Relaxed structures: Fm-3m TiN(100) on P-4m2 AlInAs2(001) [zincblende (100)]

4 cells of TiN(100) on 2 of AlInAs2(001), with [01-1] along [110]; the film is strained by −2.2% and −2.2% in the plane and +0.9% along its normal. The learned potential PET-MAD placed the film on the substrate, for up to three pairs of terminations. DFT then relaxed up to 6 Å on each side of the interface, with the rest of the substrate held and the rest of the film rigid, and the same atoms of each slab alone.

The interface (8 Al, 16 As, 8 In, 24 N and 24 Ti atoms), relaxed in r2SCAN+rVV10:
80
Lattice="4.1398 4.1398 0 -4.1398 4.1398 0 0 0 48" pbc="T T F"
In -0.003 0.006 6.829
As 0 2.473 7.029
As 0.002 5.818 7.029
Al -2.069 6.206 8.456
Al 2.068 6.207 8.458
As -2.086 4.137 9.831
As 2.087 4.136 9.83
In 0 0 11.428
In 0 4.14 11.428
As 0 2.07 13.029
As 0 6.21 13.029
Al -2.07 2.07 14.377
Al 2.07 2.07 14.377
As -2.07 4.14 15.725
As 2.07 4.14 15.725
In 0 0 17.326
In 0 4.14 17.326
As 0 2.07 18.927
As 0 6.21 18.927
Al -2.07 2.07 20.275
Al 2.07 2.07 20.275
As -2.07 4.14 21.623
As 2.07 4.14 21.623
In 0 0 23.224
In 0 4.14 23.224
As 0 2.094 24.843
As 0 6.194 24.807
Al -2.02 6.23 26.212
Al 2.02 6.23 26.212
As -2.448 4.199 27.592
As 2.448 4.199 27.592
In 0 3.471 27.959
Ti -2.103 4.139 30.365
N 0 4.149 30.386
Ti 2.103 4.139 30.366
N -2.064 6.203 30.398
N 2.064 6.203 30.398
N 0 8.27 30.43
Ti -0.001 2.04 30.468
Ti -0.001 6.205 30.498
Ti -2.065 2.064 32.535
N 0 2.069 32.495
Ti 2.064 2.064 32.535
N -2.07 4.133 32.487
Ti -0.001 4.123 32.518
N 2.069 4.133 32.487
N 0 6.199 32.496
Ti 4.139 4.139 32.551
Ti 0 2.065 34.618
Ti -2.069 4.135 34.614
Ti 2.068 4.135 34.614
Ti 0 6.208 34.61
N 0 4.136 34.669
N -2.07 6.205 34.677
N 2.069 6.204 34.677
N 0 8.274 34.679
N 0 2.065 36.768
N -2.07 4.135 36.768
Ti 0 4.136 36.801
N 2.07 4.135 36.768
Ti -2.07 6.206 36.801
N 0 6.205 36.768
Ti 2.069 6.206 36.801
Ti 0 8.276 36.801
Ti -0.003 2.063 38.891
Ti -2.073 4.133 38.891
N -0.002 4.133 38.914
Ti 2.067 4.133 38.891
N -2.072 6.203 38.914
Ti -0.003 6.203 38.891
N 2.068 6.203 38.914
N -0.002 8.273 38.914
Ti -0.001 4.133 40.916
Ti -2.071 6.203 40.916
Ti 2.069 6.203 40.916
Ti -0.001 8.273 40.916
N -0.001 2.065 41.125
N -2.071 4.135 41.125
N 2.069 4.135 41.125
N -0.001 6.205 41.125

The slab of P-4m2 AlInAs2(001) [zincblende (100)] alone (8 Al, 16 As and 8 In atoms), relaxed in r2SCAN+rVV10:
32
Lattice="4.1398 4.1398 0 -4.1398 4.1398 0 0 0 34.56" pbc="T T F"
In -0.003 0.006 6.783
As 0 2.473 6.982
As 0.002 5.818 6.983
Al -2.069 6.206 8.41
Al 2.068 6.207 8.412
As -2.086 4.137 9.785
As 2.087 4.136 9.784
In 0 0 11.382
In 0 4.14 11.382
As 0 2.07 12.983
As 0 6.21 12.983
Al -2.07 2.07 14.331
Al 2.07 2.07 14.331
As -2.07 4.14 15.679
As 2.07 4.14 15.679
In 0 0 17.28
In 0 4.14 17.28
As 0 2.07 18.881
As 0 6.21 18.881
Al -2.07 2.07 20.229
Al 2.07 2.07 20.229
As -2.07 4.14 21.577
As 2.07 4.14 21.577
In 0 0 23.178
In 0 4.14 23.178
As -0.001 2.082 24.773
As -0.001 6.198 24.773
Al 2.068 2.07 26.141
Al 2.069 6.209 26.142
As -2.457 4.139 27.572
As 2.453 4.139 27.574
In -0.002 4.141 27.868

The strained slab of Fm-3m TiN(100) alone (24 N and 24 Ti atoms), relaxed in r2SCAN+rVV10:
48
Lattice="4.1398 4.1398 0 -4.1398 4.1398 0 0 0 24" pbc="T T F"
N 0.001 4.137 6.613
N -2.068 6.207 6.613
N 2.071 6.207 6.613
N 0.001 8.277 6.613
Ti 0.001 2.067 6.804
Ti -2.068 4.137 6.804
Ti 2.071 4.137 6.804
Ti 0.001 6.207 6.804
Ti -2.068 2.068 8.835
N 0.002 2.068 8.79
Ti -4.138 4.138 8.835
N -2.068 4.138 8.79
Ti 0.001 4.137 8.835
N 2.071 4.138 8.79
Ti -2.068 6.207 8.835
N 0.002 6.207 8.79
Ti 0.002 2.067 10.889
Ti -2.068 4.138 10.889
Ti 2.072 4.138 10.889
Ti 0.002 6.207 10.889
N -2.068 2.068 10.964
N -4.138 4.137 10.964
N 0.002 4.137 10.964
N -2.068 6.207 10.963
Ti -2.068 2.068 13.085
N 0.003 2.067 13.052
Ti -4.138 4.138 13.085
N -2.067 4.137 13.052
Ti 0.002 4.138 13.085
N 2.072 4.137 13.052
Ti -2.068 6.208 13.085
N 0.003 6.207 13.052
Ti -0.001 2.066 15.175
Ti -2.071 4.135 15.175
N 0.001 4.135 15.198
Ti 2.069 4.135 15.175
N -2.069 6.205 15.198
Ti -0.001 6.205 15.175
N 2.071 6.205 15.198
N 0.001 8.275 15.198
Ti 0.001 4.135 17.2
Ti -2.069 6.205 17.2
Ti 2.071 6.205 17.2
Ti 0.001 8.275 17.2
N 0.001 2.067 17.409
N -2.068 4.137 17.409
N 2.071 4.137 17.409
N 0.001 6.207 17.409
